Relaxed structures: Fm-3m Rb2Te(110) on Pm-3m BaSnO3(100)

2 cells of Rb2Te(110) on 6 of BaSnO3(100), with [001] along [010]; the film is strained by +3.0% and −2.9% in the plane and −0.1% along its normal. The learned potential PET-MAD placed the film on the substrate, for up to three pairs of terminations. DFT then relaxed up to 6 Å on each side of the interface, with the rest of the substrate held and the rest of the film rigid, and the same atoms of each slab alone.

The interface (30 Ba, 90 O, 24 Rb, 30 Sn and 12 Te atoms), relaxed in r2SCAN+rVV10:
186
Lattice="8.2465 0 0 0 12.3698 0 0 0 50.4" pbc="T T F"
O 2.059 2.06 7.181
O 6.182 2.06 7.181
O 2.059 6.183 7.181
O 6.182 6.183 7.181
O 2.059 10.307 7.181
O 6.182 10.307 7.181
Ba 0.001 -0.001 7.305
Ba 4.125 -0.001 7.305
Ba 0.001 4.122 7.305
Ba 4.125 4.122 7.305
Ba 0.001 8.245 7.305
Ba 4.125 8.245 7.305
O 0 2.06 9.241
Sn 2.061 2.059 9.22
O 4.123 2.06 9.241
Sn 6.184 2.059 9.22
O 2.062 4.122 9.241
O 6.185 4.122 9.241
O 0 6.183 9.241
Sn 2.061 6.183 9.22
O 4.123 6.183 9.241
Sn 6.184 6.183 9.22
O 2.062 8.245 9.241
O 6.185 8.245 9.241
O 0 10.306 9.241
Sn 2.061 10.306 9.22
O 4.123 10.306 9.241
Sn 6.184 10.306 9.22
O 2.062 12.368 9.241
O 6.185 12.368 9.241
O 2.061 2.062 11.29
O 6.184 2.062 11.29
Ba 4.121 4.12 11.319
Ba 8.244 4.12 11.319
O 2.061 6.185 11.29
O 6.184 6.185 11.29
Ba 4.121 8.244 11.319
Ba 8.244 8.244 11.319
O 2.061 10.309 11.29
O 6.184 10.309 11.29
Ba 4.121 12.367 11.319
Ba 8.244 12.367 11.319
O 2.062 0 13.354
O 6.185 0 13.354
O 0 2.062 13.354
Sn 2.062 2.062 13.354
O 4.123 2.062 13.354
Sn 6.185 2.062 13.354
O 2.062 4.123 13.354
O 6.185 4.123 13.354
O 0 6.185 13.354
Sn 2.062 6.185 13.354
O 4.123 6.185 13.354
Sn 6.185 6.185 13.354
O 2.062 8.246 13.354
O 6.185 8.246 13.354
O 0 10.308 13.354
Sn 2.062 10.308 13.354
O 4.123 10.308 13.354
Sn 6.185 10.308 13.354
Ba 0 0 15.415
Ba 4.123 0 15.415
O 2.062 2.062 15.415
O 6.185 2.062 15.415
Ba 0 4.123 15.415
Ba 4.123 4.123 15.415
O 2.062 6.185 15.415
O 6.185 6.185 15.415
Ba 0 8.246 15.415
Ba 4.123 8.246 15.415
O 2.062 10.308 15.415
O 6.185 10.308 15.415
O 2.062 0 17.477
O 6.185 0 17.477
O 0 2.062 17.477
Sn 2.062 2.062 17.477
O 4.123 2.062 17.477
Sn 6.185 2.062 17.477
O 2.062 4.123 17.477
O 6.185 4.123 17.477
O 0 6.185 17.477
Sn 2.062 6.185 17.477
O 4.123 6.185 17.477
Sn 6.185 6.185 17.477
O 2.062 8.246 17.477
O 6.185 8.246 17.477
O 0 10.308 17.477
Sn 2.062 10.308 17.477
O 4.123 10.308 17.477
Sn 6.185 10.308 17.477
Ba 0 0 19.539
Ba 4.123 0 19.539
O 2.062 2.062 19.539
O 6.185 2.062 19.539
Ba 0 4.123 19.539
Ba 4.123 4.123 19.539
O 2.062 6.185 19.539
O 6.185 6.185 19.539
Ba 0 8.246 19.539
Ba 4.123 8.246 19.539
O 2.062 10.308 19.539
O 6.185 10.308 19.539
O 6.185 0.002 21.622
O 0 2.068 21.578
Sn 2.062 2.076 21.57
O 4.124 2.068 21.578
Sn 6.185 2.076 21.582
O 2.062 4.139 21.585
O 6.185 4.147 21.579
Sn 2.062 6.188 21.602
O 4.132 6.182 21.646
Sn 6.185 6.184 21.63
O 8.238 6.181 21.646
O 2.062 8.228 21.576
O 6.185 8.225 21.627
Sn 2.062 10.284 21.571
O 4.129 10.299 21.582
Sn 6.185 10.295 21.616
O 8.241 10.299 21.582
O 2.062 12.366 21.58
O 2.062 2.139 23.603
O 6.185 2.246 23.604
O 2.062 10.236 23.593
Ba 0.009 12.342 23.607
Ba 4.115 12.342 23.607
Ba 4.16 4.152 23.716
Ba 8.21 4.152 23.716
O 2.062 6.168 23.674
O 6.185 10.204 23.684
O 6.185 6.147 23.82
Ba 4.188 8.237 23.757
Ba 8.182 8.237 23.757
O 6.185 0.041 25.201
O 2.062 0 25.585
Sn 2.062 2.008 25.581
Sn 6.185 1.986 25.606
Sn 2.062 10.34 25.581
O 0.026 2.044 25.7
O 4.098 2.044 25.7
Sn 2.062 6.175 25.678
O 0.059 10.287 25.653
O 4.066 10.288 25.653
O 0.061 6.153 25.825
O 4.063 6.152 25.825
O 6.185 8.306 25.845
Sn 6.185 10.426 25.789
O 6.186 3.998 25.923
O 2.062 4.065 25.941
O 2.062 8.255 25.917
Sn 6.185 6.19 25.95
Rb 0.082 3.593 28.028
Rb 4.042 3.594 28.028
Rb 0.096 8.684 28.043
Rb 4.029 8.685 28.044
Te 6.186 11.649 28.377
Te 6.186 6.136 28.808
Te 2.064 2.919 31.18
Te 2.064 9.068 31.248
Rb 0.083 12.146 31.186
Rb 4.045 12.146 31.187
Rb 0.159 6.014 31.5
Rb 3.969 6.014 31.503
Rb 4.151 2.904 34.253
Rb 8.224 2.903 34.254
Te 6.189 5.995 34.254
Rb 4.151 9.089 34.253
Rb 8.224 9.088 34.254
Te 6.189 12.18 34.254
Rb 0.028 5.997 37.249
Rb 0.028 12.181 37.249
Te 2.066 2.902 37.25
Rb 4.101 5.996 37.251
Te 2.066 9.087 37.25
Rb 4.101 12.181 37.251
Rb 4.169 2.91 40.2
Rb 8.208 2.908 40.196
Rb 4.169 9.095 40.2
Rb 8.208 9.093 40.196
Te 6.179 6.003 40.308
Te 6.179 12.188 40.308
Te 2.055 2.915 43.098
Te 2.055 9.1 43.098
Rb 0.143 6.012 43.199
Rb 3.961 6.002 43.188
Rb 0.143 12.197 43.199
Rb 3.961 12.187 43.188

The strained slab of Fm-3m Rb2Te(110) alone (24 Rb and 12 Te atoms), relaxed in r2SCAN+rVV10:
36
Lattice="8.2465 0 0 0 12.3698 0 0 0 28" pbc="T T F"
Rb 4.276 2.886 6.557
Rb 8.093 2.883 6.564
Rb 4.279 9.075 6.561
Rb 8.097 9.068 6.568
Te 6.186 12.165 6.649
Te 6.194 5.981 6.659
Te 2.067 2.884 9.445
Te 2.066 9.072 9.45
Rb 0.06 5.978 9.548
Rb 4.085 5.978 9.54
Rb 0.058 12.163 9.547
Rb 4.085 12.159 9.551
Rb 4.157 2.88 12.497
Rb 8.23 2.879 12.498
Te 6.194 5.971 12.498
Rb 4.157 9.065 12.497
Rb 8.23 9.064 12.498
Te 6.194 12.156 12.498
Te 2.071 2.878 15.495
Rb 0.034 5.973 15.494
Rb 4.107 5.972 15.495
Te 2.071 9.063 15.495
Rb 0.034 12.157 15.494
Rb 4.107 12.157 15.495
Rb 4.175 2.886 18.445
Rb 8.213 2.884 18.44
Rb 4.175 9.071 18.445
Rb 8.213 9.069 18.44
Te 6.185 5.979 18.552
Te 6.185 12.164 18.552
Te 2.061 2.891 21.342
Te 2.061 9.076 21.342
Rb 0.149 5.988 21.443
Rb 3.967 5.978 21.432
Rb 0.149 12.172 21.443
Rb 3.967 12.163 21.432

The interface (30 Ba, 90 O, 24 Rb, 30 Sn and 12 Te atoms), relaxed in r2SCAN+rVV10:
186
Lattice="8.2465 0 0 0 12.3698 0 0 0 50.4" pbc="T T F"
Sn 2.06 2.06 7.031
O 4.122 2.059 7.013
Sn 6.183 2.06 7.031
O 8.245 2.059 7.013
O 2.064 4.122 7.013
O 6.187 4.122 7.013
Sn 2.06 6.184 7.031
O 4.122 6.182 7.013
Sn 6.183 6.184 7.031
O 8.245 6.182 7.013
O 2.064 8.245 7.013
O 6.187 8.245 7.013
Sn 2.06 10.307 7.031
O 4.122 10.306 7.013
Sn 6.183 10.307 7.031
O 8.245 10.306 7.013
O 2.064 12.368 7.013
O 6.187 12.368 7.013
Ba 4.122 4.12 9.004
Ba 8.245 4.12 9.004
Ba 4.122 8.243 9.004
Ba 8.245 8.243 9.004
Ba 4.122 12.366 9.004
Ba 8.245 12.366 9.004
O 2.062 2.061 9.057
O 6.185 2.061 9.057
O 2.062 6.184 9.057
O 6.185 6.184 9.057
O 2.062 10.307 9.057
O 6.185 10.307 9.057
O 0.001 2.061 11.113
Sn 2.062 2.06 11.119
O 4.124 2.061 11.113
Sn 6.186 2.06 11.119
O 2.064 4.122 11.114
O 6.187 4.122 11.114
O 0.001 6.185 11.113
Sn 2.062 6.183 11.119
O 4.124 6.185 11.113
Sn 6.186 6.183 11.119
O 2.064 8.245 11.114
O 6.187 8.245 11.114
O 0.001 10.308 11.113
Sn 2.062 10.306 11.119
O 4.124 10.308 11.113
Sn 6.186 10.306 11.119
O 2.064 12.368 11.114
O 6.187 12.368 11.114
Ba 0 0 13.174
Ba 4.123 0 13.174
O 2.062 2.062 13.174
O 6.185 2.062 13.174
Ba 0 4.123 13.174
Ba 4.123 4.123 13.174
O 2.062 6.185 13.174
O 6.185 6.185 13.174
Ba 0 8.246 13.174
Ba 4.123 8.246 13.174
O 2.062 10.308 13.174
O 6.185 10.308 13.174
O 2.062 0 15.236
O 6.185 0 15.236
O 0 2.062 15.236
Sn 2.062 2.062 15.236
O 4.123 2.062 15.236
Sn 6.185 2.062 15.236
O 2.062 4.123 15.236
O 6.185 4.123 15.236
O 0 6.185 15.236
Sn 2.062 6.185 15.236
O 4.123 6.185 15.236
Sn 6.185 6.185 15.236
O 2.062 8.246 15.236
O 6.185 8.246 15.236
O 0 10.308 15.236
Sn 2.062 10.308 15.236
O 4.123 10.308 15.236
Sn 6.185 10.308 15.236
Ba 0 0 17.297
Ba 4.123 0 17.297
O 2.062 2.062 17.297
O 6.185 2.062 17.297
Ba 0 4.123 17.297
Ba 4.123 4.123 17.297
O 2.062 6.185 17.297
O 6.185 6.185 17.297
Ba 0 8.246 17.297
Ba 4.123 8.246 17.297
O 2.062 10.308 17.297
O 6.185 10.308 17.297
O 2.062 0 19.359
O 6.185 0 19.359
O 0 2.062 19.359
Sn 2.062 2.062 19.359
O 4.123 2.062 19.359
Sn 6.185 2.062 19.359
O 2.062 4.123 19.359
O 6.185 4.123 19.359
O 0 6.185 19.359
Sn 2.062 6.185 19.359
O 4.123 6.185 19.359
Sn 6.185 6.185 19.359
O 2.062 8.246 19.359
O 6.185 8.246 19.359
O 0 10.308 19.359
Sn 2.062 10.308 19.359
O 4.123 10.308 19.359
Sn 6.185 10.308 19.359
Ba 0.001 0.024 21.389
Ba 4.125 0.027 21.378
O 2.054 2.096 21.435
O 6.195 2.096 21.436
Ba 0 4.123 21.422
Ba 4.125 4.123 21.418
O 2.053 6.151 21.435
O 6.195 6.151 21.436
Ba 0.001 8.223 21.389
Ba 4.125 8.22 21.378
O 2.035 10.309 21.387
O 6.214 10.309 21.388
O 4.127 10.309 23.337
O 2.063 0.004 23.413
O 6.188 0.004 23.416
O 2.063 8.244 23.412
O 6.188 8.243 23.415
O 0.003 10.309 23.449
Sn 2.07 10.309 23.419
Sn 6.182 10.309 23.421
O 0.002 2.072 23.521
Sn 2.06 2.053 23.534
O 4.126 2.065 23.479
Sn 6.19 2.055 23.537
O 0.002 6.175 23.522
Sn 2.06 6.194 23.534
O 4.126 6.183 23.478
Sn 6.19 6.193 23.536
O 2.085 4.124 23.574
O 6.163 4.124 23.576
Ba 4.127 8.329 25.316
Ba 4.127 12.287 25.317
Ba 4.117 4.124 25.429
Ba 0.006 8.381 25.401
O 2.143 10.308 25.428
O 6.112 10.308 25.431
Ba 0.006 12.236 25.401
Ba 0.004 4.123 25.485
O 2.113 1.959 25.591
O 6.143 1.961 25.596
O 2.114 6.289 25.591
O 6.141 6.287 25.595
Rb 2.022 1.198 28.43
Rb 6.319 1.224 28.432
Rb 6.316 7.027 28.43
Rb 2.024 7.053 28.43
Te 0.044 10.31 28.597
Te 0.079 4.126 28.938
Te 4.185 1.033 31.41
Te 4.185 7.213 31.411
Rb 2.17 10.308 31.465
Rb 6.195 10.308 31.476
Rb 2.253 4.123 31.668
Rb 6.139 4.123 31.66
Rb 2.102 1.029 34.49
Rb 6.275 1.029 34.488
Te 0.066 4.12 34.489
Rb 2.102 7.214 34.49
Rb 6.275 7.214 34.488
Te 0.066 10.305 34.489
Te 4.189 1.028 37.486
Rb 2.152 4.122 37.485
Rb 6.225 4.121 37.486
Te 4.189 7.213 37.486
Rb 2.152 10.307 37.485
Rb 6.225 10.306 37.486
Rb 2.085 1.034 40.431
Rb 6.293 1.035 40.436
Rb 2.085 7.218 40.431
Rb 6.293 7.22 40.436
Te 0.057 4.128 40.543
Te 0.057 10.313 40.543
Te 4.179 1.04 43.333
Te 4.179 7.225 43.333
Rb 2.267 4.137 43.434
Rb 6.085 4.127 43.423
Rb 2.267 10.322 43.434
Rb 6.085 10.312 43.423
